Relaxed surfaces of TaRu7 (P-6m2)

Miller indices refer to the conventional cell with roughly a = 5.5 Å, c = 4.4 Å. A slab's termination, or an adsorbate's site, needn't be the most stable one. Unless it was free, the lattice is the bulk crystal's, which may come from another functional.

A (0001) slab with CO added as an adsorbate (CORu14Ta2), relaxed in RPBE with the first 8 atoms held:
18
Lattice="5.53 0 0 -2.765 4.7891 0 0 0 21.4694" pbc="T T F"
Ru 1.388 0.801 6.3
Ru 4.142 0.801 6.3
Ru 2.765 3.186 6.3
Ru 0 3.193 6.355
Ta 0 0 8.39
Ru -1.355 2.411 8.39
Ru 1.355 2.411 8.39
Ru 0 4.757 8.39
Ru 1.398 0.804 10.615
Ru 4.129 0.808 10.615
Ru 2.767 3.175 10.615
Ru -0.022 3.204 10.675
Ta 5.515 0.006 12.705
Ru 4.132 2.417 12.725
Ru -0.028 4.788 12.725
Ru 1.355 2.408 12.886
C 1.329 2.41 14.782
O 1.302 2.414 15.949

A (0001) slab with CO added as an adsorbate (CORu14Ta2), relaxed in RPBE with the first 8 atoms held:
18
Lattice="5.53 0 0 -2.765 4.7891 0 0 0 21.4694" pbc="T T F"
Ru 1.388 0.801 6.3
Ru 4.142 0.801 6.3
Ru 2.765 3.186 6.3
Ru 0 3.193 6.355
Ta 0 0 8.39
Ru -1.355 2.411 8.39
Ru 1.355 2.411 8.39
Ru 0 4.757 8.39
Ru 1.41 0.812 10.608
Ru 4.123 0.812 10.608
Ru 2.766 3.162 10.608
Ru 0.001 3.192 10.68
Ta -2.763 4.787 12.679
Ru -1.372 2.397 12.789
Ru 1.378 2.397 12.789
Ru 0.003 4.778 12.789
C 0.003 3.192 14.212
O 0.003 3.189 15.412

A (0001) slab with CO added as an adsorbate (CORu14Ta2), relaxed in RPBE with the first 8 atoms held:
18
Lattice="5.53 0 0 -2.765 4.7891 0 0 0 21.4694" pbc="T T F"
Ta 0 0 6.291
Ru -1.375 2.399 6.265
Ru 1.375 2.399 6.265
Ru 0 4.78 6.265
Ru 1.422 0.821 8.39
Ru 4.108 0.821 8.39
Ru 2.765 3.147 8.39
Ru 0 3.193 8.39
Ta 0.001 0 10.624
Ru -1.355 2.41 10.623
Ru 1.357 2.409 10.623
Ru 0.001 4.758 10.623
Ru 0.001 3.191 12.659
Ru 1.436 0.829 12.766
Ru 4.096 0.829 12.765
Ru 2.766 3.131 12.765
C 0.002 0 14.103
O 2.763 4.788 15.305
